Relaxed surfaces of Cu2HgSnSeS3 (Cm)

Miller indices refer to the conventional cell with roughly a = 8.1 Å, b = 8.1 Å, c = 6.9 Å, beta = 125.5°. A slab's termination, or an adsorbate's site, needn't be the most stable one. Unless it was free, the lattice is the bulk crystal's, which may come from another functional.

A (001) slab (6 Cu, 3 Hg, 9 S, 3 Se and 3 Sn atoms), relaxed in r2SCAN with the first 14 atoms held:
24
Lattice="5.6532 0 0 0.0015 5.6532 0 0 0 30.8946" pbc="T T F"
S 2.769 2.885 11.379
Se 0.037 5.618 11.438
Cu 1.47 1.522 12.678
Cu 4.132 4.183 12.678
S 2.865 0.082 13.815
S 5.572 2.788 13.815
Hg 1.363 4.292 15.345
Sn 4.236 1.417 15.355
S 5.571 0.082 16.918
Se 2.839 2.815 16.976
Cu 1.281 1.381 18.216
Cu 4.273 4.373 18.216
S 0.015 2.933 19.353
S 2.722 5.639 19.353
Cu 1.458 1.384 8.179
S 0.034 2.958 8.254
S 2.859 5.444 8.255
Hg 4.204 1.432 9.761
Sn 1.43 4.217 9.817
Hg 4.228 1.437 20.911
Sn 1.4 4.256 20.887
S 2.836 3.034 22.431
Cu 1.405 1.479 22.583
Se 5.554 5.475 22.588

A (001) slab (6 Cu, 3 Hg, 9 S, 3 Se and 3 Sn atoms), relaxed in r2SCAN with the first 8 atoms held:
24
Lattice="5.6532 0 0 0.0015 5.6532 0 0 0 29.3323" pbc="T T F"
S 5.571 0.082 12.678
Se 2.839 2.815 12.736
Cu 1.281 1.381 13.977
Cu 4.273 4.373 13.977
S 0.015 2.933 15.113
S 2.722 5.639 15.113
Hg 4.164 1.489 16.643
Sn 1.386 4.268 16.654
Se 0.622 5.032 7.279
S 2.223 3.431 7.386
Cu 1.455 1.476 8.32
Cu 4.179 4.199 8.32
S 2.931 0.133 9.568
S 5.521 2.722 9.568
Hg 1.372 4.282 11.038
Sn 4.235 1.419 11.145
S 2.728 2.926 18.198
Se 5.633 0.02 18.276
Cu 1.443 1.56 19.544
Cu 4.094 4.211 19.544
S 2.855 0.12 20.633
S 5.534 2.798 20.633
Hg 0.542 5.113 21.935
Sn 4.22 1.433 22.326

A (110) slab (12 Cu, 6 Hg, 18 S, 6 Se and 6 Sn atoms), relaxed in r2SCAN with the first 22 atoms held:
48
Lattice="6.8099 0 0 -2.1583 10.3053 0 0 0 29.4127" pbc="T T F"
S 4.416 4.277 11.587
S -0.068 9.43 11.587
Hg 5.635 2.077 12.184
Hg 1.151 7.229 12.184
Se 1.367 2.549 12.765
Se 3.693 7.702 12.765
Cu 2.325 0.407 13.485
Cu 4.651 5.56 13.485
S 4.416 1.043 14.217
S -0.068 6.195 14.217
Sn 1.199 4.158 14.744
Sn 3.525 9.311 14.744
S 3.569 4.553 15.23
S -0.916 9.706 15.23
Cu 4.651 2.639 15.859
Cu 0.167 7.792 15.859
S -0.068 3.226 16.631
S 2.258 8.379 16.631
Hg 1.151 1.025 17.228
Hg 3.477 6.178 17.228
Se 3.693 1.497 17.809
Se -0.791 6.65 17.809
Se 5.666 3.501 7.613
Se 1.46 9.012 7.58
Hg -0.763 8.14 8.088
Cu 2.047 7.132 8.888
Cu 0.047 1.979 8.97
S 2.225 2.222 9.012
S 4.285 7.1 9.243
Sn 5.634 4.939 9.581
Sn 3.373 0.262 9.757
S 5.794 0.428 10.18
S 1.159 5.584 10.189
Cu 2.342 3.662 10.755
Cu 4.676 8.803 10.825
Cu 0.034 4.463 18.586
Cu 2.438 9.634 18.575
S 2.189 5.127 19.192
S 4.565 10.276 19.26
Sn 3.652 3.232 19.726
Sn -1.12 8.119 19.872
S 1.383 8.429 20.279
Cu 0.351 1.851 20.396
S 5.882 3.659 20.468
Cu 2.91 6.73 20.527
Hg 3.121 0.211 21.271
S 2.233 2.353 21.601
S 4.617 7.282 21.768

A (100) slab (8 Cu, 4 Hg, 12 S, 4 Se and 4 Sn atoms), relaxed in r2SCAN with the first 16 atoms held:
32
Lattice="6.8099 0 0 0 7.9959 0 0 0 25.0006" pbc="T T F"
Hg 5.635 0 10.435
Cu 2.325 2.116 10.391
Cu 2.325 5.88 10.391
Sn 5.684 3.998 10.483
S 1.243 3.998 11.11
Se 1.367 0 11.183
S 4.416 2.085 11.36
S 4.416 5.911 11.36
Cu 4.651 1.882 13.641
Cu 4.651 6.114 13.641
Sn 1.199 0 13.734
Hg 1.151 3.998 13.685
S 3.569 0 14.36
Se 3.693 3.998 14.434
S 6.742 1.913 14.61
S 6.742 6.082 14.61
Sn 3.267 0 6.627
S 5.537 0 7.816
Cu 6.749 1.831 7.823
Hg 3.072 3.998 7.766
Cu 6.749 6.165 7.823
Se 5.767 3.998 7.872
S 2.121 1.781 8.117
S 2.121 6.215 8.117
Cu 0.134 2.082 16.941
Cu 0.134 5.914 16.941
Sn 3.585 3.998 17.022
Hg 3.695 0 17.217
S 2.3 2.079 17.738
S 5.935 3.998 17.654
S 2.3 5.917 17.738
Se 6.176 0 17.803

A (20-1) slab (6 Cu, 3 Hg, 9 S, 3 Se and 3 Sn atoms), relaxed in r2SCAN with the first 8 atoms held:
24
Lattice="6.8306 0 0 -2.1505 6.4832 0 0 0 24.3716" pbc="T T F"
Hg 4.493 1.687 11.137
S 2.032 0.893 11.17
S 4.473 4.273 11.17
Sn 0.011 4.923 11.204
S 1.268 4.015 13.102
Se 5.805 0.74 13.235
Cu 1.219 1.729 13.155
Cu 3.423 4.781 13.155
Sn 4.743 1.507 6.872
S 2.23 1.195 7.256
S 4.248 3.991 7.256
Hg -0.691 5.43 7.333
S 5.764 0.77 9.13
Se 1.216 4.053 9.148
Cu 1.063 1.619 9.185
Cu 3.478 4.965 9.185
S 2.164 0.926 15.082
S 4.483 4.137 15.082
Sn 4.504 1.68 15.245
Hg 0.22 4.772 15.463
Cu 0.821 1.834 16.624
Cu 3.198 5.126 16.624
S 5.744 0.784 17.114
Se 1.461 3.876 17.514
